Relaxed surfaces of U3Se3V2O23 (C2)

Miller indices refer to the conventional cell with roughly a = 50.3 Å, b = 5.4 Å, c = 7.0 Å, beta = 89.8°. A slab's termination, or an adsorbate's site, needn't be the most stable one. Unless it was free, the lattice is the bulk crystal's, which may come from another functional.

A (100) slab (46 O, 6 Se, 6 U and 4 V atoms), relaxed in r2SCAN+rVV10 with the first 36 atoms held:
62
Lattice="5.4594 0 0 0 6.9833 0 0 0 39.6892" pbc="T T F"
U 1.014 2.618 12.402
O 2.54 3.03 13.308
O 3.159 5.8 13.311
O 0.429 1.101 14.123
O 5.269 3.871 14.127
U 3.744 4.282 15.032
Se 5.044 0.933 15.52
O 3.753 1.953 15.534
O 4.517 6.378 15.653
O 2.196 4.571 15.811
O 0.592 1.256 16.769
O 4.776 4.014 17.08
O 3.076 0.614 18.221
O 0.812 5.856 18.315
O 1.542 3.298 18.402
Se 0.254 4.321 18.384
U 1.497 0.986 18.899
O 5.392 1.414 19.707
O 4.797 4.156 19.724
O 2.694 2.214 20.587
O 1.778 6.63 20.94
U 4.217 2.651 21.497
O 3.396 4.744 21.904
O 4.223 0.305 21.983
Se 2.929 6.288 22.036
O 0.317 2.993 22.225
O 3.15 2.504 23.472
O 2.244 6.386 23.573
O 4.708 5.653 24.627
O 0.887 2.134 24.799
V 2.414 2.449 24.999
V 3.25 5.917 25.122
O 2.525 4.304 25.45
O 3.225 0.82 25.547
O 3.225 5.998 27.019
O 2.525 2.514 27.117
O 1.821 2.397 7.732
O 2.626 5.995 7.702
O 4.005 3.719 8.707
U 4.11 5.981 8.651
Se 2.853 2.529 8.943
O 3.809 1.167 9.135
O 0.263 6.013 9.357
O 2.131 2.853 10.392
O 3.238 5.613 10.685
O 4.927 2.364 11.61
O 1.744 0.508 11.778
O 0.97 4.94 11.962
Se 2.256 5.958 11.953
V 3.295 0.914 27.45
V 2.365 4.37 27.526
O 0.832 4.689 27.663
O 4.772 1.187 27.881
O 2.353 0.549 29.028
O 3.017 4.244 29.099
O 0.229 3.903 30.258
Se 2.906 0.505 30.633
O 4.127 6.37 30.66
O 3.725 1.91 30.882
U 4.105 4.122 30.992
O 1.675 0.259 31.609
O 2.686 4.322 32.029

A (100) slab (46 O, 6 Se, 6 U and 4 V atoms), relaxed in r2SCAN+rVV10:
62
Lattice="5.4594 0 0 0 6.9833 0 0 0 39.7404" pbc="T T F"
O 2.609 4.353 7.745
O 3.41 0.759 7.786
U 1.132 4.338 8.707
O 1.238 2.083 8.787
Se 2.378 0.878 8.998
O 1.399 6.514 9.167
O 4.986 4.367 9.427
O 3.101 1.154 10.455
O 2.059 4.024 10.72
O 0.302 0.641 11.763
O 3.618 5.795 11.915
O 4.281 3.235 11.998
Se 3.019 4.285 12.024
U 4.189 0.955 12.483
O 2.634 1.368 13.331
O 2.105 4.137 13.363
O 5.409 2.155 14.185
O 4.488 6.575 14.524
U 1.466 2.581 15.11
O 0.63 4.675 15.491
O 1.468 0.235 15.59
Se 0.169 6.222 15.627
O 3.021 2.922 15.852
O 0.378 2.428 17.066
O 4.933 6.312 17.162
O 1.935 5.563 18.209
O 3.572 2.038 18.394
V 5.098 2.364 18.593
V 0.479 5.835 18.707
O 5.205 4.223 19.038
O 0.462 0.738 19.135
O 0.462 5.914 20.605
O 5.205 2.429 20.703
V 0.479 0.817 21.033
V 5.098 4.288 21.147
O 3.572 4.614 21.347
O 1.935 1.089 21.531
O 4.933 0.34 22.578
O 0.378 4.224 22.674
O 3.021 3.73 23.889
Se 0.169 0.43 24.114
O 0.63 1.977 24.249
O 1.468 6.417 24.15
U 1.466 4.071 24.63
O 4.488 0.077 25.216
O 5.409 4.497 25.555
O 2.105 2.515 26.377
O 2.634 5.284 26.41
U 4.189 5.697 27.258
Se 3.019 2.367 27.716
O 4.281 3.417 27.742
O 3.618 0.857 27.825
O 0.302 6.011 27.977
O 2.059 2.628 29.02
O 3.101 5.498 29.285
O 4.986 2.285 30.313
O 1.399 0.138 30.574
Se 2.378 5.774 30.742
U 1.132 2.314 31.033
O 1.238 4.569 30.953
O 2.609 2.299 31.995
O 3.41 5.893 31.955

A (100) slab (92 O, 12 Se, 12 U and 8 V atoms), relaxed in r2SCAN+rVV10 with the first 66 atoms held:
124
Lattice="5.4594 0 0 0 6.9833 0 0 0 64.8218" pbc="T T F"
U 1.497 0.986 18.899
O 5.392 1.414 19.707
O 4.797 4.156 19.724
O 2.694 2.214 20.587
O 1.778 6.63 20.94
U 4.217 2.651 21.497
O 3.396 4.744 21.904
O 4.223 0.305 21.983
Se 2.929 6.288 22.036
O 0.317 2.993 22.225
O 3.15 2.504 23.472
O 2.244 6.386 23.573
O 4.708 5.653 24.627
O 0.887 2.134 24.799
V 2.414 2.449 24.999
V 3.25 5.917 25.122
O 2.525 4.304 25.45
O 3.225 0.82 25.547
O 3.225 5.998 27.019
O 2.525 2.514 27.117
V 3.25 0.9 27.445
V 2.414 4.369 27.568
O 0.887 4.684 27.767
O 4.708 1.164 27.94
O 2.244 0.432 28.993
O 3.15 4.314 29.095
O 0.317 3.824 30.341
Se 2.929 0.53 30.531
O 4.223 6.513 30.584
O 3.396 2.074 30.663
U 4.217 4.167 31.07
O 1.778 0.187 31.627
O 2.694 4.604 31.979
O 4.797 2.661 32.843
O 5.392 5.404 32.859
U 1.497 5.831 33.667
Se 0.254 2.496 34.183
O 1.542 3.52 34.165
O 0.812 0.961 34.252
O 3.076 6.203 34.345
O 4.776 2.804 35.486
O 0.592 5.561 35.798
O 2.196 2.246 36.756
O 4.517 0.44 36.913
O 3.753 4.864 37.032
Se 5.044 5.885 37.047
U 3.744 2.535 37.535
O 5.269 2.947 38.44
O 0.429 5.717 38.443
O 3.159 1.018 39.256
O 2.54 3.788 39.259
U 1.014 4.2 40.164
Se 2.314 0.85 40.653
O 1.023 1.87 40.667
O 1.788 6.295 40.786
O 4.925 4.489 40.943
O 3.321 1.173 41.901
O 2.047 3.931 42.213
O 0.346 0.531 43.354
O 3.542 5.774 43.447
O 4.272 3.215 43.534
Se 2.984 4.238 43.516
U 4.227 0.903 44.032
O 2.662 1.331 44.84
O 2.068 4.074 44.857
O 5.424 2.131 45.72
O 1.866 2.433 7.731
O 2.596 5.996 7.825
U 4.096 6.003 8.747
O 4.033 3.742 8.767
Se 2.865 2.561 8.969
O 3.805 1.195 9.192
O 0.261 6.051 9.42
O 2.106 2.901 10.396
O 3.289 5.636 10.82
O 4.916 2.421 11.606
O 1.727 0.551 11.772
O 0.952 4.982 11.988
Se 2.235 6.009 12.025
U 1.002 2.666 12.403
O 2.523 3.067 13.334
O 3.044 5.89 13.444
O 0.396 1.112 14.11
O 5.232 3.879 14.148
U 3.718 4.276 15.076
Se 5.039 0.934 15.525
O 3.737 1.944 15.558
O 4.535 6.371 15.677
O 2.179 4.551 15.88
O 0.604 1.269 16.761
O 4.787 3.998 17.089
O 3.079 0.612 18.227
O 0.809 5.86 18.313
O 1.555 3.301 18.419
Se 0.263 4.32 18.39
O 4.525 6.534 46.044
U 1.493 2.566 46.624
O 0.674 4.656 47.048
O 1.499 0.218 47.119
Se 0.204 6.201 47.157
O 3.06 2.915 47.338
O 0.431 2.415 48.601
O 4.942 6.311 48.677
O 1.894 5.524 49.825
O 3.582 1.988 49.856
V 5.094 2.344 50.099
V 0.422 5.822 50.256
O 5.109 4.224 50.527
O 0.441 0.709 50.671
O 5.205 2.438 52.159
O 0.281 5.897 52.181
V 0.434 0.803 52.572
V 4.898 4.254 52.618
O 3.347 4.496 52.695
O 1.903 1.019 53.057
O 4.871 0.566 54.12
O 0.013 4.113 54.222
O 2.685 3.821 55.344
Se 5.379 0.442 55.737
O 1.129 6.293 55.733
O 0.738 1.827 56.081
U 1.116 4.05 56.103
O 4.118 0.161 56.664
O 5.168 4.272 57.152
